Relaxed structures: Im-3m Li(110) on Fm-3m ErAs(100)

15 cells of Li(110) on 8 of ErAs(100), with [1-1-1] along [01-3]; the film is strained by +2.6% and +0.3% in the plane and −1.6% along its normal. The learned potential PET-MAD placed the film on the substrate, for up to three pairs of terminations. DFT then relaxed up to 6 Å on each side of the interface, with the rest of the substrate held and the rest of the film rigid, and the same atoms of each slab alone.

The interface (As40Er40Li75), relaxed in r2SCAN+rVV10:
155
Lattice="4.0578 8.1156 0 -12.1735 8.1156 0 0 0 38.4" pbc="T T F"
As -2.031 2.033 7.417
As -6.089 6.09 7.417
As -2.031 6.09 7.417
As 2.027 6.091 7.417
As -10.147 10.148 7.417
As -6.089 10.148 7.417
As -2.031 10.148 7.417
As -6.089 14.206 7.417
Er -0.004 0.005 7.564
Er -4.061 4.063 7.564
Er -0.004 4.063 7.564
Er -8.119 8.12 7.564
Er -4.061 8.12 7.564
Er -0.004 8.12 7.564
Er -8.119 12.178 7.564
Er -4.061 12.178 7.564
As -0.004 0.002 10.399
Er -2.031 2.031 10.367
As -4.061 4.06 10.399
As -0.004 4.06 10.399
Er -6.089 6.089 10.367
Er -2.031 6.089 10.367
Er 2.027 6.089 10.367
As -8.119 8.118 10.399
As -4.061 8.118 10.399
As -0.004 8.118 10.399
Er -10.147 10.146 10.367
Er -6.089 10.146 10.367
Er -2.031 10.146 10.367
As -8.119 12.175 10.399
As -4.061 12.175 10.399
Er -6.089 14.204 10.367
Er 0 0 13.29
As -2.029 2.029 13.29
Er -4.058 4.058 13.29
Er 0 4.058 13.29
As -6.087 6.087 13.29
As -2.029 6.087 13.29
As 2.029 6.087 13.29
Er -8.116 8.116 13.29
Er -4.058 8.116 13.29
Er 0 8.116 13.29
As -10.145 10.145 13.29
As -6.087 10.145 13.29
As -2.029 10.145 13.29
Er -8.116 12.173 13.29
Er -4.058 12.173 13.29
As -6.087 14.202 13.29
Er -2.029 2.024 16.128
As 0.001 4.056 16.15
Er -6.086 6.084 16.129
Er -2.026 6.083 16.129
Er 2.031 6.083 16.123
As -8.115 8.111 16.148
As -4.054 8.117 16.15
As 0 8.114 16.138
Er -10.143 10.142 16.128
Er -6.083 10.144 16.128
Er -2.027 10.142 16.117
As -8.113 12.177 16.147
As -4.056 12.171 16.138
Er -6.086 14.201 16.121
As -8.115 16.223 16.144
As -4.059 4.05 16.15
Er 0.009 8.094 18.843
Er -4.059 12.179 18.843
Er -0.007 0.026 18.854
Er -0.006 4.037 18.863
Er -4.049 4.085 18.863
Er -8.101 8.133 18.86
Er -4.065 8.081 18.861
Er -8.106 12.136 18.859
As -2.06 2.008 19.238
As -6.117 6.066 19.199
As -1.998 6.096 19.191
As -10.145 10.137 19.16
As -6.048 10.158 19.223
As 2.049 6.075 19.324
As -2.025 10.136 19.387
As -6.097 14.21 19.354
Li -6.133 4.112 21.302
Li -1.96 7.989 21.304
Li 2.015 8.08 21.294
Li -4.068 10.072 21.322
Li 0.044 10.191 21.322
Li -6.058 12.197 21.3
Li -8.129 14.187 21.325
Li 0.28 5.904 21.38
Li -8.278 6.219 21.351
Li -10.302 8.547 21.359
Li -9.919 11.572 21.406
Li -0.766 2.429 21.512
Li -2.62 5.109 21.539
Li -7.204 9.633 21.535
Li -5.351 6.921 21.554
Li 0.126 7.965 23.719
Li -4.124 12.256 23.712
Li -0.307 0.31 23.754
Li -4.654 4.678 23.82
Li -3.378 7.403 23.839
Li -1.997 10.105 23.829
Li -7.739 11.777 23.768
Li -6.284 14.441 23.839
Li -2.562 2.55 23.921
Li 0.913 3.054 23.928
Li 2.298 5.758 23.851
Li -8.973 9.041 23.901
Li -5.457 9.537 23.933
Li -1.084 5.191 23.958
Li -6.953 6.91 23.953
Li -0.775 2.798 26.295
Li -6.456 4.421 26.295
Li -2.939 4.962 26.295
Li 0.578 5.503 26.295
Li -8.62 6.585 26.295
Li -5.103 7.126 26.295
Li -1.587 7.668 26.295
Li 1.93 8.209 26.295
Li -10.784 8.75 26.295
Li -7.268 9.291 26.295
Li -3.751 9.832 26.295
Li -0.234 10.373 26.295
Li -9.432 11.455 26.295
Li -5.915 11.996 26.295
Li -8.079 14.16 26.295
Li -0.367 0.35 28.684
Li -2.531 2.514 28.684
Li 0.986 3.055 28.684
Li -4.695 4.678 28.684
Li -1.178 5.22 28.684
Li 2.338 5.761 28.684
Li -6.859 6.843 28.684
Li -3.343 7.384 28.684
Li 0.174 7.925 28.684
Li -9.024 9.007 28.684
Li -5.507 9.548 28.684
Li -1.99 10.089 28.684
Li -7.671 11.712 28.684
Li -4.154 12.253 28.684
Li -6.318 14.417 28.684
Li -0.776 2.801 31.02
Li -6.457 4.424 31.02
Li -2.94 4.965 31.02
Li 0.577 5.506 31.02
Li -8.621 6.588 31.02
Li -5.104 7.129 31.02
Li -1.588 7.67 31.02
Li 1.929 8.211 31.02
Li -10.785 8.752 31.02
Li -7.269 9.293 31.02
Li -3.752 9.834 31.02
Li -0.235 10.375 31.02
Li -9.433 11.457 31.02
Li -5.916 11.998 31.02
Li -8.08 14.163 31.02

The strained slab of Im-3m Li(110) alone (Li75), relaxed in r2SCAN+rVV10:
75
Lattice="4.0578 8.1156 0 -12.1735 8.1156 0 0 0 23.04" pbc="T T F"
Li -0.776 2.801 6.806
Li -6.464 4.422 6.8
Li -2.932 4.975 6.796
Li 0.577 5.509 6.812
Li -8.621 6.592 6.813
Li -5.108 7.126 6.8
Li -1.578 7.68 6.802
Li 1.926 8.212 6.794
Li -10.784 8.753 6.806
Li -7.267 9.299 6.801
Li -3.752 9.831 6.809
Li -0.233 10.387 6.81
Li -9.434 11.462 6.804
Li -5.911 12.003 6.795
Li -8.078 14.165 6.806
Li -0.375 0.347 9.141
Li -2.529 2.512 9.144
Li 0.988 3.045 9.142
Li -4.693 4.671 9.138
Li -1.182 5.214 9.141
Li 2.347 5.746 9.145
Li -6.852 6.831 9.142
Li -3.34 7.373 9.14
Li 0.183 7.914 9.144
Li -9.02 9 9.14
Li -5.506 9.534 9.142
Li -1.987 10.08 9.145
Li -7.661 11.699 9.141
Li -4.157 12.246 9.143
Li -6.323 14.414 9.146
Li -0.775 2.803 11.521
Li -6.455 4.426 11.521
Li -2.939 4.967 11.521
Li 0.578 5.508 11.521
Li -8.62 6.59 11.521
Li -5.103 7.131 11.521
Li -1.586 7.673 11.521
Li 1.931 8.213 11.521
Li -10.784 8.755 11.521
Li -7.267 9.296 11.521
Li -3.75 9.837 11.521
Li -0.234 10.378 11.521
Li -9.431 11.46 11.521
Li -5.914 12.001 11.521
Li -8.079 14.165 11.521
Li -0.366 0.355 13.91
Li -2.531 2.519 13.91
Li 0.986 3.06 13.91
Li -4.695 4.684 13.91
Li -1.178 5.224 13.91
Li 2.339 5.766 13.91
Li -6.859 6.848 13.91
Li -3.342 7.389 13.91
Li 0.175 7.93 13.91
Li -9.023 9.012 13.91
Li -5.506 9.553 13.91
Li -1.99 10.094 13.91
Li -7.67 11.717 13.91
Li -4.154 12.258 13.91
Li -6.318 14.422 13.91
Li -0.775 2.806 16.246
Li -6.456 4.429 16.246
Li -2.94 4.97 16.246
Li 0.577 5.511 16.246
Li -8.621 6.593 16.246
Li -5.104 7.134 16.246
Li -1.587 7.675 16.246
Li 1.93 8.216 16.246
Li -10.785 8.757 16.246
Li -7.268 9.298 16.246
Li -3.751 9.839 16.246
Li -0.235 10.38 16.246
Li -9.432 11.463 16.246
Li -5.915 12.004 16.246
Li -8.08 14.168 16.246
